Relaxed structures from a DFT study of these cases:
- (tert-butylimido)tris(dimethylamido)tantalum adsorbed on a full inhibitor layer of (dimethylamino)trimethylsilane (bound by SiMe3(NMe2) → SiC5H14N* + ½ H2; 2.0 per nm²) on bare W(110)
- the reaction Ta(NtBu)(NMe2)3 → C10H26N4Ta* + H* (by C-H scission; Ta(NtBu)(NMe2)3 = (tert-butylimido)tris(dimethylamido)tantalum) at a full inhibitor layer of (dimethylamino)trimethylsilane (bound by SiMe3(NMe2) → SiC5H14N* + ½ H2; 2.0 per nm²) on bare W(110)
- the reaction Ta(NtBu)(NMe2)3 → Ta(NtBu)(NMe2)2* + NMe2* (Ta(NtBu)(NMe2)3 = (tert-butylimido)tris(dimethylamido)tantalum) at a full inhibitor layer of (dimethylamino)trimethylsilane (bound by SiMe3(NMe2) → SiC5H14N* + ½ H2; 2.0 per nm²) on bare W(110)
- the reaction [C5H14NSi]* + Ta(NtBu)(NMe2)3 → NMe2* + [C5H14NSi]Ta(NtBu)(NMe2)2* (Ta(NtBu)(NMe2)3 = (tert-butylimido)tris(dimethylamido)tantalum) at a full inhibitor layer of (dimethylamino)trimethylsilane (bound by SiMe3(NMe2) → SiC5H14N* + ½ H2; 2.0 per nm²) on bare W(110)
- (tert-butylimido)tris(dimethylamido)tantalum adsorbed on a full inhibitor layer of (dimethylamino)trimethylsilane (bound by SiMe3(NMe2) → SiC5H14N* + ½ H2; 2.0 per nm²), less one molecule per cell, on bare W(110)
- the reaction Ta(NtBu)(NMe2)3 → Ta(NtBu)(NMe2)2* + NMe2* (Ta(NtBu)(NMe2)3 = (tert-butylimido)tris(dimethylamido)tantalum) at a full inhibitor layer of (dimethylamino)trimethylsilane (bound by SiMe3(NMe2) → SiC5H14N* + ½ H2; 2.0 per nm²), less one molecule per cell, on bare W(110)

They can include metastable forms and reference structures, such as a clean host or a free molecule. Learned potentials proposed many of the starting structures, and made any amorphous part.

A slab (C25H69N7Si3TaW84), relaxed in r2SCAN+rVV10 with the first 42 atoms held:
189
Lattice="12.9382 0 0 -5.9863 11.47 0 0 0 30" pbc="T T F"
W 3.862 0.273 6
W 11.586 0.819 6
W 6.373 1.365 6
W 1.159 1.912 6
W 8.883 2.458 6
W 3.669 3.004 6
W -1.545 3.55 6
W 6.179 4.096 6
W 0.965 4.643 6
W 8.69 5.189 6
W 3.476 5.735 6
W -1.738 6.281 6
W 5.986 6.827 6
W 0.772 7.374 6
W 8.497 7.92 6
W 3.283 8.466 6
W -1.931 9.012 6
W 5.793 9.558 6
W 0.579 10.104 6
W -4.635 10.651 6
W 3.09 11.197 6
W 0 0 8.235
W 7.724 0.546 8.235
W 2.51 1.092 8.235
W 10.235 1.639 8.235
W 5.021 2.185 8.235
W -0.193 2.731 8.235
W 7.531 3.277 8.235
W 2.317 3.823 8.235
W 10.042 4.37 8.235
W 4.828 4.916 8.235
W -0.386 5.462 8.235
W 7.338 6.008 8.235
W 2.124 6.554 8.235
W -3.09 7.101 8.235
W 4.635 7.647 8.235
W -0.579 8.193 8.235
W 7.145 8.739 8.235
W 1.931 9.285 8.235
W -3.283 9.832 8.235
W 4.441 10.378 8.235
W -0.772 10.924 8.235
W 5.805 9.546 10.443
W 3.867 0.269 10.476
W 11.584 0.821 10.466
W 6.368 1.378 10.466
W 1.168 1.918 10.477
W 8.883 2.46 10.486
W 3.67 2.985 10.468
W -1.539 3.554 10.467
W 6.185 4.115 10.473
W 0.956 4.642 10.471
W 8.686 5.182 10.49
W 3.474 5.727 10.462
W -1.743 6.266 10.484
W 5.983 6.829 10.468
W 0.774 7.385 10.483
W 8.49 7.906 10.476
W 3.282 8.471 10.477
W -1.932 9.015 10.466
W 0.583 10.11 10.489
W -4.623 10.669 10.477
W 3.071 11.185 10.471
W 0.024 0.029 12.606
W 10.269 1.65 12.609
W 5.058 2.176 12.603
W 2.3 3.867 12.619
W 4.789 4.924 12.608
W 2.129 6.59 12.621
W -3.105 7.083 12.623
W 4.598 7.67 12.604
W -0.591 8.18 12.623
W 7.133 8.77 12.604
W -3.275 9.821 12.614
W 4.436 10.351 12.616
W -0.75 10.92 12.619
W 7.763 0.512 12.672
W -0.191 2.707 12.667
W 7.551 3.259 12.664
W 9.986 4.378 12.734
W -0.4 5.459 12.658
W 7.305 6.061 12.739
W 2.502 1.09 12.771
W 1.881 9.243 12.812
C 9.43 0.261 14.3
C 0.735 3.678 14.466
H 4.277 10.906 14.479
H 1.806 4.11 14.566
H 7.874 3.295 14.71
C 8.912 3.779 14.652
H 9.987 1.128 14.751
H 0.187 4.509 14.963
H 5.08 5.881 15.141
N 7.183 6.113 15.128
N 2.458 1.328 15.164
H 4.546 1.58 15.176
H 9.504 3.028 15.192
H -2.732 7.224 15.23
N 1.835 9.363 15.198
H 12.307 0.295 15.335
H 6.214 7.983 15.304
H 7.984 8.076 15.265
H 3.646 3.087 15.364
H 5.983 4.373 15.393
H 2.28 7.313 15.431
H 0.078 8.2 15.356
H -0.208 9.945 15.356
H 6.315 0.863 15.507
H 3.693 8.376 15.497
H -4.355 10.863 15.461
H -2.592 10.943 15.522
C 3.668 2.035 15.649
C 5.962 5.438 15.631
C 7.137 7.501 15.647
Si 0.961 2.247 15.667
Si 8.66 5.256 15.744
C 0.457 9.163 15.721
Si 2.418 11.021 15.697
C 2.651 8.275 15.803
C -3.513 11.46 15.809
C -2.885 6.47 16.011
C -0.425 1.068 16.08
H -1.948 5.91 16.076
H 11.601 1.661 16.194
C 7.024 0.641 16.302
H 7.469 1.59 16.623
H 3.77 1.945 16.738
H 5.86 5.573 16.714
H 7.149 7.513 16.746
H 0.464 9.15 16.821
H 2.442 0.085 16.905
H 2.574 8.288 16.898
H 4.483 10.254 16.905
H -0.22 0.586 17.043
H -3.039 6.993 16.962
H -0.057 6.831 17.12
H 6.501 0.204 17.156
C 3.567 10.792 17.161
C 1.341 3.035 17.337
H 2.082 3.833 17.272
H 9.848 0.312 17.522
H 7.51 3.868 17.517
C 8.283 4.639 17.491
H 0.418 3.477 17.724
H 9.198 4.201 17.904
H 3.66 5.612 17.981
H 1.315 6.153 18.02
H 3.083 10.266 17.991
H 1.686 2.311 18.081
C 0.298 6.527 18.112
H 7.982 5.444 18.169
H 4.852 7.802 18.196
H -1.455 8.618 18.291
H -0.347 5.702 18.448
H 4.96 4.718 18.791
H 6.227 6.962 18.942
C 4.042 5.29 18.953
C 5.276 7.462 19.144
N 0.254 7.628 19.055
C -1.094 8.14 19.214
H 7.541 0.37 19.267
H 3.299 4.636 19.414
H -1.801 7.339 19.474
H 0.212 10.753 19.628
C 4.304 6.508 19.849
H 5.47 8.339 19.765
H -1.145 8.891 20.011
C 1.138 11.171 20.034
N 3.065 7.187 20.096
H 3.808 11.298 20.054
Ta 1.619 8.173 20.4
N 2.078 10.125 20.381
C 3.341 10.678 20.832
H 6.866 0.322 20.904
H 5.869 5.551 21.015
H 4.035 9.879 21.093
C 4.909 6.046 21.179
H 4.238 5.342 21.676
H 3.2 11.311 21.72
H 5.062 6.9 21.842
N 0.978 7.724 22.234
H -0.231 9.454 22.193
H 2.076 5.993 22.626
C 0.004 8.607 22.847
C 1.342 6.634 23.111
H -0.938 8.087 23.07
H 0.467 6.022 23.373
H 0.384 9.028 23.789
H 1.772 7.006 24.053

A slab (C25H69N7Si3TaW84), relaxed in r2SCAN+rVV10 with the first 42 atoms held:
189
Lattice="12.9382 0 0 -5.9863 11.47 0 0 0 30" pbc="T T F"
W 3.862 0.273 6
W 11.586 0.819 6
W 6.373 1.365 6
W 1.159 1.912 6
W 8.883 2.458 6
W 3.669 3.004 6
W -1.545 3.55 6
W 6.179 4.096 6
W 0.965 4.643 6
W 8.69 5.189 6
W 3.476 5.735 6
W -1.738 6.281 6
W 5.986 6.827 6
W 0.772 7.374 6
W 8.497 7.92 6
W 3.283 8.466 6
W -1.931 9.012 6
W 5.793 9.558 6
W 0.579 10.104 6
W -4.635 10.651 6
W 3.09 11.197 6
W 0 0 8.235
W 7.724 0.546 8.235
W 2.51 1.092 8.235
W 10.235 1.639 8.235
W 5.021 2.185 8.235
W -0.193 2.731 8.235
W 7.531 3.277 8.235
W 2.317 3.823 8.235
W 10.042 4.37 8.235
W 4.828 4.916 8.235
W -0.386 5.462 8.235
W 7.338 6.008 8.235
W 2.124 6.554 8.235
W -3.09 7.101 8.235
W 4.635 7.647 8.235
W -0.579 8.193 8.235
W 7.145 8.739 8.235
W 1.931 9.285 8.235
W -3.283 9.832 8.235
W 4.441 10.378 8.235
W -0.772 10.924 8.235
W 3.872 0.266 10.468
W 11.591 0.822 10.469
W 6.371 1.371 10.455
W 1.162 1.896 10.485
W 8.885 2.469 10.466
W 3.661 2.987 10.462
W -1.522 3.585 10.482
W 6.183 4.113 10.458
W 0.956 4.634 10.482
W 8.684 5.192 10.485
W 3.471 5.734 10.456
W -1.747 6.27 10.487
W 5.977 6.836 10.465
W 0.761 7.358 10.502
W 8.484 7.905 10.472
W 3.273 8.472 10.488
W -1.931 9.004 10.462
W 5.808 9.564 10.456
W 0.585 10.098 10.495
W -4.622 10.659 10.468
W 3.075 11.186 10.466
W 10.239 1.685 12.536
W 5.087 2.165 12.586
W 7.54 3.265 12.643
W 2.335 3.8 12.595
W 4.788 4.91 12.586
W 2.107 6.538 12.623
W -3.125 7.093 12.635
W 4.587 7.68 12.604
W -0.592 8.162 12.62
W 7.111 8.782 12.608
W -3.286 9.809 12.579
W 4.432 10.371 12.626
W -0.731 10.907 12.618
W 0.013 0.028 12.717
W 7.759 0.518 12.66
W 2.592 1.073 12.737
W -0.147 2.695 12.665
W 9.96 4.394 12.729
W 7.268 6.063 12.71
W 1.886 9.231 12.825
W -0.408 5.413 12.889
C 9.463 0.369 14.253
H 4.325 11.029 14.461
H 10.009 1.283 14.627
C -0.104 1.252 14.659
H 0.104 2.365 14.717
H 7.771 3.409 14.657
C 8.838 3.839 14.652
N -0.294 5.061 15.024
H 4.903 5.435 15.039
N 6.945 5.98 15.111
H -3.507 7.619 15.113
H 4.749 0.212 15.185
N 2.817 1.018 15.171
H 11.87 1.113 15.168
H 4.291 2.528 15.182
H 9.321 3.051 15.246
H 1.469 6.186 15.212
H 7.359 8.044 15.213
H 6.013 4.075 15.342
H 5.656 7.62 15.344
N 1.985 9.563 15.318
H -2.513 10.468 15.314
H 2.65 3.126 15.391
H -1.852 3.713 15.401
H 6.443 1.271 15.539
H 2.746 7.606 15.546
H -4.583 9.68 15.482
H -0.08 9.96 15.472
C 5.829 5.125 15.562
H -2.197 6.566 15.557
C 6.665 7.324 15.638
H 0.349 8.27 15.637
H 3.958 8.865 15.597
C -2.212 11.465 15.634
C 3.33 2.314 15.664
Si 8.53 5.351 15.688
Si 2.473 11.268 15.699
Si 1.18 0.646 15.831
C 0.749 5.621 15.811
C -3.23 6.81 15.807
C -1.09 4.315 15.894
C 2.948 8.611 15.917
C 0.658 9.284 15.896
C 7.109 0.923 16.327
C -4.95 10.318 16.285
H 1.316 4.831 16.358
H 6.93 10.08 16.43
H -0.473 3.571 16.51
H -1.675 4.971 16.644
H 5.653 5.251 16.642
H 0.341 6.339 16.572
H 3.879 0.017 16.733
H 7.622 1.797 16.742
H 6.741 7.351 16.738
H 3.476 2.297 16.755
H -3.267 7.236 16.818
H 2.894 8.63 17.017
H 0.679 9.399 16.992
H 4.565 10.632 16.986
H 6.531 0.465 17.136
H -4.413 10.088 17.21
C 3.672 11.233 17.164
H 9.986 0.798 17.315
C 1.064 1.513 17.501
H 1.28 2.583 17.46
C 8.283 4.802 17.481
H 7.607 3.949 17.573
H 0.053 1.39 17.892
H 9.248 4.496 17.9
H 2.007 6.45 18
H 3.222 5.177 18.084
H 7.903 5.608 18.117
H -1.37 8.355 18.094
H 3.212 10.899 18.099
H 1.751 1.075 18.232
H 0.251 7.662 18.213
Ta -0.436 4.767 18.365
C 2.422 5.677 18.649
C -0.708 7.744 18.724
H 9.307 2.249 19.032
N -1.295 6.44 18.98
N 1.414 4.719 19.078
H -3.226 7.232 19.243
H 11.389 0.828 19.263
N -1.294 3.571 19.335
H 2.879 6.177 19.512
H 2.845 3.256 19.567
H -0.534 8.282 19.666
C -2.508 6.583 19.762
H 9.962 5.617 19.924
C 9.504 2.621 20.038
C 1.986 3.774 20.018
H 9.032 3.599 20.136
C 11.605 1.29 20.226
C 11.011 2.701 20.301
H 1.249 3.028 20.303
H -0.252 1.311 20.366
H -2.291 7.046 20.735
H 9.039 1.94 20.754
H 2.344 4.289 20.919
H 11.166 0.666 21.008
C -1.674 3.29 21.695
H -2.086 4.298 21.766
H -0.603 3.344 21.898
H 10.795 2.666 22.458

A slab (C25H69N7Si3TaW84), relaxed in r2SCAN+rVV10 with the first 42 atoms held:
189
Lattice="12.9382 0 0 -5.9863 11.47 0 0 0 30" pbc="T T F"
W 3.862 0.273 6
W 11.586 0.819 6
W 6.373 1.365 6
W 1.159 1.912 6
W 8.883 2.458 6
W 3.669 3.004 6
W -1.545 3.55 6
W 6.179 4.096 6
W 0.965 4.643 6
W 8.69 5.189 6
W 3.476 5.735 6
W -1.738 6.281 6
W 5.986 6.827 6
W 0.772 7.374 6
W 8.497 7.92 6
W 3.283 8.466 6
W -1.931 9.012 6
W 5.793 9.558 6
W 0.579 10.104 6
W -4.635 10.651 6
W 3.09 11.197 6
W 0 0 8.235
W 7.724 0.546 8.235
W 2.51 1.092 8.235
W 10.235 1.639 8.235
W 5.021 2.185 8.235
W -0.193 2.731 8.235
W 7.531 3.277 8.235
W 2.317 3.823 8.235
W 10.042 4.37 8.235
W 4.828 4.916 8.235
W -0.386 5.462 8.235
W 7.338 6.008 8.235
W 2.124 6.554 8.235
W -3.09 7.101 8.235
W 4.635 7.647 8.235
W -0.579 8.193 8.235
W 7.145 8.739 8.235
W 1.931 9.285 8.235
W -3.283 9.832 8.235
W 4.441 10.378 8.235
W -0.772 10.924 8.235
W 3.47 5.73 10.447
W 5.812 9.566 10.448
W 3.87 0.269 10.472
W 11.588 0.824 10.476
W 6.374 1.38 10.462
W 1.158 1.898 10.486
W 8.88 2.463 10.485
W 3.664 2.99 10.467
W -1.53 3.581 10.488
W 6.184 4.108 10.473
W 0.949 4.628 10.472
W 8.681 5.185 10.5
W -1.749 6.269 10.474
W 5.984 6.827 10.475
W 0.759 7.359 10.487
W 8.486 7.906 10.472
W 3.279 8.477 10.467
W -1.932 9.005 10.464
W 0.583 10.107 10.483
W -4.62 10.663 10.474
W 3.074 11.189 10.466
W 10.234 1.671 12.564
W 5.099 2.162 12.6
W 2.335 3.789 12.587
W 4.789 4.896 12.61
W 2.127 6.536 12.573
W -3.128 7.105 12.632
W 4.594 7.695 12.567
W -0.611 8.178 12.602
W 7.116 8.782 12.607
W -3.287 9.803 12.59
W 4.432 10.378 12.618
W -0.732 10.916 12.608
W 0.005 0.04 12.717
W 7.759 0.524 12.674
W 2.589 1.069 12.748
W -0.15 2.708 12.677
W 7.564 3.284 12.727
W 10.003 4.403 12.699
W 7.29 6.078 12.734
W 1.888 9.225 12.774
W -0.358 5.425 12.884
C 9.42 0.28 14.303
H 4.347 11.002 14.459
H 4.576 5.879 14.552
C -0.133 1.281 14.674
C 8.637 3.779 14.717
H 9.744 4.043 14.744
H 9.892 1.191 14.76
H 0.028 2.402 14.76
H 5.364 4.26 14.891
N -0.123 5.418 14.901
H 1.898 4.899 15.111
N 6.624 5.951 15.108
H 5.795 7.888 15.1
H 4.676 0.001 15.167
N 2.79 0.916 15.172
H 11.834 1.115 15.16
H 4.378 2.296 15.247
H 8.654 2.774 15.162
C 5.307 5.314 15.195
H -2.072 6.088 15.213
N 1.911 9.272 15.165
H -2.657 10.32 15.248
H 2.491 7.252 15.271
H 0.257 7.971 15.289
H 3.826 8.4 15.393
H -4.783 9.656 15.381
H -0.166 9.69 15.366
H 2.782 3.017 15.467
C -2.303 11.29 15.597
H 6.482 1.005 15.68
C 3.395 2.152 15.713
C 0.993 5.007 15.717
C -1.245 5.623 15.747
C 6.501 7.293 15.694
H 7.456 7.801 15.659
C 2.799 8.212 15.696
C 0.562 8.947 15.682
Si 2.456 10.937 15.677
Si 1.131 0.622 15.847
Si 7.858 4.932 15.946
H 0.779 4.06 16.236
H 4.875 5.358 16.205
C -5.082 10.283 16.223
H -1.562 4.701 16.251
H -3.597 6.953 16.313
C 7.089 0.499 16.431
H 6.793 10.102 16.404
H 1.179 5.76 16.507
H -0.961 6.334 16.637
H 6.144 7.249 16.736
H -2.205 11.267 16.696
H 3.53 2.086 16.802
H 2.731 8.154 16.791
H 0.57 8.881 16.786
H 4.536 10.067 16.816
H 6.27 3.213 16.897
C 8.909 6.15 16.912
H 7.587 1.262 17.036
H -4.526 9.982 17.117
C 3.685 10.695 17.088
H 0.455 11.395 17.099
C 6.958 3.964 17.288
H 10.063 0.211 17.359
H 9.722 5.655 17.446
C 1.07 1.405 17.562
H 1.083 2.496 17.577
H 8.267 6.612 17.668
H -1.317 2.822 17.835
H 9.994 3.508 17.763
H 7.682 3.45 17.925
H 6.391 4.642 17.934
H 3.223 10.269 17.984
H 0.151 1.074 18.054
H 1.903 1.05 18.177
C 10.718 3.016 18.415
H 3.064 5.304 18.453
H -1.675 10.148 18.65
H 10.295 2.059 18.733
H 1.592 4.435 18.932
Ta -0.475 6.645 18.882
H 3.218 7.717 18.908
H -0.064 9.484 18.905
N -1.292 5.113 19.233
C 2.242 5.273 19.184
N 1.496 6.52 19.17
H -3.654 8.786 19.217
C -1.084 9.498 19.308
N -1.65 8.161 19.358
H 1.804 8.578 19.534
C -1.904 3.88 19.643
C 2.344 7.628 19.568
H 9.043 4.732 19.746
H -3.406 7.165 19.897
C -3.008 8.176 19.863
H -0.019 2.879 20.03
H 2.683 5.085 20.173
H -1.045 9.961 20.303
C 9.733 4.187 20.394
C -0.939 3.123 20.564
H 2.715 7.493 20.593
H 9.244 3.266 20.72
H 11.548 2.192 20.918
H -3.046 8.606 20.873
H 9.942 4.802 21.272
H -0.685 3.741 21.426

A slab (C25H69N7Si3TaW84), relaxed in r2SCAN+rVV10 with the first 42 atoms held:
189
Lattice="12.9382 0 0 -5.9863 11.47 0 0 0 30" pbc="T T F"
W 3.862 0.273 6
W 11.586 0.819 6
W 6.373 1.365 6
W 1.159 1.912 6
W 8.883 2.458 6
W 3.669 3.004 6
W -1.545 3.55 6
W 6.179 4.096 6
W 0.965 4.643 6
W 8.69 5.189 6
W 3.476 5.735 6
W -1.738 6.281 6
W 5.986 6.827 6
W 0.772 7.374 6
W 8.497 7.92 6
W 3.283 8.466 6
W -1.931 9.012 6
W 5.793 9.558 6
W 0.579 10.104 6
W -4.635 10.651 6
W 3.09 11.197 6
W 0 0 8.235
W 7.724 0.546 8.235
W 2.51 1.092 8.235
W 10.235 1.639 8.235
W 5.021 2.185 8.235
W -0.193 2.731 8.235
W 7.531 3.277 8.235
W 2.317 3.823 8.235
W 10.042 4.37 8.235
W 4.828 4.916 8.235
W -0.386 5.462 8.235
W 7.338 6.008 8.235
W 2.124 6.554 8.235
W -3.09 7.101 8.235
W 4.635 7.647 8.235
W -0.579 8.193 8.235
W 7.145 8.739 8.235
W 1.931 9.285 8.235
W -3.283 9.832 8.235
W 4.441 10.378 8.235
W -0.772 10.924 8.235
W -1.529 3.562 10.447
W 3.862 0.27 10.473
W 11.585 0.819 10.47
W 6.362 1.375 10.454
W 1.167 1.906 10.498
W 8.88 2.468 10.474
W 3.656 2.984 10.475
W 6.186 4.11 10.467
W 0.963 4.651 10.495
W 8.691 5.19 10.474
W 3.469 5.729 10.489
W -1.74 6.269 10.476
W 5.983 6.835 10.452
W 0.78 7.381 10.499
W 8.491 7.91 10.471
W 3.266 8.459 10.503
W -1.933 9.009 10.462
W 5.808 9.559 10.456
W 0.582 10.099 10.481
W -4.624 10.658 10.471
W 3.073 11.181 10.459
W 10.221 1.664 12.546
W 7.741 0.519 12.645
W 5.066 2.152 12.605
W -0.185 2.715 12.648
W 4.861 4.868 12.558
W -0.418 5.43 12.646
W -3.112 7.096 12.623
W 4.596 7.688 12.621
W -0.572 8.173 12.613
W 7.104 8.78 12.603
W -3.297 9.814 12.595
W 4.401 10.37 12.63
W -0.744 10.901 12.598
W 12.916 0.024 12.693
W 7.567 3.264 12.659
W 2.296 3.794 12.71
W 9.994 4.382 12.705
W 7.309 6.043 12.694
W 2.549 1.084 12.765
W 2.165 6.48 12.817
W 1.862 9.242 12.821
H 3.5 7.09 13.962
C 9.352 0.356 14.27
H 4.165 11 14.511
C -0.335 1.303 14.559
H 2.375 4.016 14.641
H 9.852 1.247 14.714
H -0.027 2.388 14.682
H 8.036 3.326 14.739
C 9.054 3.843 14.665
C 2.294 5.18 14.816
H -0.276 5.942 14.869
H -3.042 7.548 14.932
H 11.616 1.25 15.034
N 7.178 6.03 15.04
H -3.351 10.006 15.041
H 5.137 5.578 15.108
H 7.664 8.081 15.148
N 2.485 0.65 15.232
H 9.682 3.142 15.234
H -0.252 4.187 15.238
H 3.301 5.389 15.195
H -1.802 10.879 15.174
H 5.89 0.663 15.32
H 6.185 4.154 15.261
H 5.935 7.71 15.282
N 1.919 9.5 15.259
H 4.213 1.853 15.428
H -0.198 9.55 15.412
C 6.074 5.201 15.544
H 3.963 8.989 15.532
C -2.831 10.844 15.533
C 0.013 5.173 15.644
C 6.939 7.383 15.571
Si 2.214 11.25 15.633
Si 8.744 5.376 15.66
H 2.816 7.653 15.715
H 0.541 7.961 15.658
H 6.537 9.94 15.676
C -3.049 6.851 15.791
Si 0.777 0.622 15.855
C 3.255 1.702 15.93
H 2.715 2.644 15.921
C 2.982 8.709 15.92
C 0.647 9.029 15.861
N 1.405 5.303 15.967
H -2.016 6.564 15.959
C 6.647 0.694 16.098
H 6.905 1.748 16.252
C 7.148 10.414 16.446
H -0.604 5.355 16.524
H 6.017 5.289 16.633
H -3.377 7.451 16.649
H -2.819 10.636 16.616
H 7.015 7.405 16.67
H -4.989 9.73 16.722
H 6.248 0.3 17.04
H 3.433 1.411 16.973
H 2.937 8.86 16.999
H 0.647 9.179 16.952
H 4.482 4.089 17.083
H 4.236 10.954 17.126
H 0.828 2.76 17.201
C 3.251 11.418 17.202
H 6.534 10.569 17.339
H 9.387 1.021 17.374
C 0.629 1.702 17.381
H 7.809 3.98 17.533
C 8.469 4.848 17.454
H 4.666 6.492 17.476
H -0.411 1.614 17.713
H 9.43 4.558 17.887
Ta 2 5.375 17.941
H 4.717 2.643 18.043
H 4.629 8.167 18.003
C 4.424 3.699 18.103
H 8.066 5.645 18.087
H 2.75 11.019 18.088
H 1.262 1.378 18.211
H -1.871 6.343 18.303
C 4.371 7.141 18.305
H -1.549 3.789 18.525
N 3.08 3.846 18.627
N 2.959 7.003 18.597
H 5.18 4.214 18.716
N 0.536 5.356 18.926
H 4.998 6.888 19.173
C -1.58 6.45 19.348
H 2.752 8.986 19.282
H -1.085 7.416 19.465
H 3.098 1.99 19.623
C -1.323 3.96 19.579
C 2.536 7.955 19.601
C 2.88 3.051 19.819
C -0.632 5.317 19.759
H 1.467 7.865 19.78
H -0.666 3.154 19.912
H -2.485 6.443 19.96
H 1.85 3.136 20.159
H 10.686 3.915 20.153
H 3.544 3.371 20.635
H 3.064 7.799 20.555
C -0.222 5.495 21.226
H 0.273 6.457 21.368
H 0.471 4.707 21.525
H -1.098 5.455 21.878

A slab (C20H55N6Si2TaW84), relaxed in r2SCAN+rVV10 with the first 42 atoms held:
168
Lattice="12.9382 0 0 -5.9863 11.47 0 0 0 27.5" pbc="T T F"
W 3.862 0.273 6
W 11.586 0.819 6
W 6.373 1.365 6
W 1.159 1.912 6
W 8.883 2.458 6
W 3.669 3.004 6
W -1.545 3.55 6
W 6.179 4.096 6
W 0.965 4.643 6
W 8.69 5.189 6
W 3.476 5.735 6
W -1.738 6.281 6
W 5.986 6.827 6
W 0.772 7.374 6
W 8.497 7.92 6
W 3.283 8.466 6
W -1.931 9.012 6
W 5.793 9.558 6
W 0.579 10.104 6
W -4.635 10.651 6
W 3.09 11.197 6
W 0 0 8.235
W 7.724 0.546 8.235
W 2.51 1.092 8.235
W 10.235 1.639 8.235
W 5.021 2.185 8.235
W -0.193 2.731 8.235
W 7.531 3.277 8.235
W 2.317 3.823 8.235
W 10.042 4.37 8.235
W 4.828 4.916 8.235
W -0.386 5.462 8.235
W 7.338 6.008 8.235
W 2.124 6.554 8.235
W -3.09 7.101 8.235
W 4.635 7.647 8.235
W -0.579 8.193 8.235
W 7.145 8.739 8.235
W 1.931 9.285 8.235
W -3.283 9.832 8.235
W 4.441 10.378 8.235
W -0.772 10.924 8.235
W 5.807 9.554 10.44
W 3.876 0.277 10.476
W 11.599 0.838 10.487
W 6.367 1.371 10.461
W 1.176 1.924 10.482
W 8.882 2.458 10.481
W 3.666 2.969 10.485
W -1.542 3.551 10.464
W 6.174 4.101 10.477
W 0.938 4.631 10.469
W 8.68 5.185 10.476
W 3.465 5.721 10.463
W -1.752 6.267 10.471
W 5.979 6.827 10.46
W 0.774 7.38 10.479
W 8.491 7.911 10.47
W 3.281 8.47 10.476
W -1.93 9.012 10.453
W 0.59 10.109 10.485
W -4.617 10.679 10.483
W 3.075 11.186 10.47
W 0.008 0.001 12.613
W 10.251 1.66 12.598
W 7.556 3.262 12.637
W 4.782 4.946 12.592
W -0.398 5.458 12.618
W 2.125 6.543 12.62
W -3.105 7.085 12.605
W 4.598 7.674 12.587
W -0.577 8.181 12.599
W 7.126 8.757 12.591
W -3.261 9.8 12.615
W 4.444 10.359 12.616
W -0.729 10.907 12.599
W 7.78 0.499 12.672
W 5.041 2.167 12.673
W 2.303 3.817 12.701
W 9.959 4.384 12.711
W 7.296 6.067 12.717
W -0.208 2.739 12.794
W 1.907 9.223 12.802
W 2.494 1.06 12.859
C 9.385 0.272 14.301
H 5.337 3.177 14.42
H 4.328 10.993 14.435
H 9.89 1.167 14.743
H 7.745 3.513 14.684
C 8.829 3.874 14.652
H -3.33 9.583 14.725
H 4.856 1.449 14.821
N 2.205 0.967 14.899
H -0.073 5.104 14.945
N -0.178 2.97 14.993
H -1.846 10.585 15.043
H -1.719 4.402 15.076
H 5.076 6.064 15.06
N 7.185 6.264 15.106
H 6.311 8.184 15.131
H 9.317 3.074 15.221
H -2.572 7.154 15.189
H 2.856 7.281 15.22
H 8.085 8.177 15.168
N 2.083 9.237 15.208
C 5.064 2.454 15.276
Ta 2.066 2.911 15.253
H 4.081 8.542 15.344
H 12.135 1 15.42
C -0.676 4.286 15.386
H 0.527 7.832 15.438
H 7.337 10.549 15.402
H 5.951 4.604 15.544
C 7.195 7.672 15.539
H 0.003 9.516 15.514
C -2.789 10.228 15.46
C 5.936 5.682 15.632
C 3.084 8.247 15.673
C -0.907 2.006 15.817
H 10.965 2.261 15.846
H 6.001 2.352 15.823
Si 8.622 5.363 15.752
C 0.788 8.827 15.811
Si 2.57 10.902 15.751
C -3.657 11.375 15.938
H 2.558 5.528 15.954
H 6.223 0.274 16.083
N 3.993 2.959 16.051
C -2.945 6.6 16.06
H -2.563 9.535 16.275
C -5.035 10.815 16.304
H -0.614 4.43 16.472
H -2.085 6.095 16.504
C 7.152 0.253 16.644
H 7.157 7.75 16.636
H 5.8 5.946 16.689
H 4.846 10.339 16.694
H -3.308 7.323 16.797
H 3.065 8.149 16.766
H 0.38 0.063 16.888
H 7.442 1.282 16.876
H -0.557 2.03 16.858
C 2.055 5.338 16.908
H 0.859 8.789 16.907
H -4.91 9.916 16.913
N 1.632 3.966 16.967
H 1.211 6.047 16.982
H 4.021 0.647 17.1
C 3.91 10.76 17.069
C 2.968 0.412 17.239
H 10.113 0.303 17.426
C 4.414 3.239 17.415
H 7.434 3.97 17.484
H 4.987 4.17 17.501
C 8.218 4.731 17.483
H 2.466 1.304 17.617
H 0.994 11.21 17.595
H 2.765 5.591 17.717
H 5.053 2.436 17.807
H 9.122 4.267 17.894
H 3.594 10.173 17.935
H -3.101 11.101 18
H 3.55 3.325 18.067
C 1.053 3.642 18.239
H 7.921 5.524 18.175
H 0.823 2.577 18.319
H 0.116 4.195 18.436
H 1.733 3.896 19.072
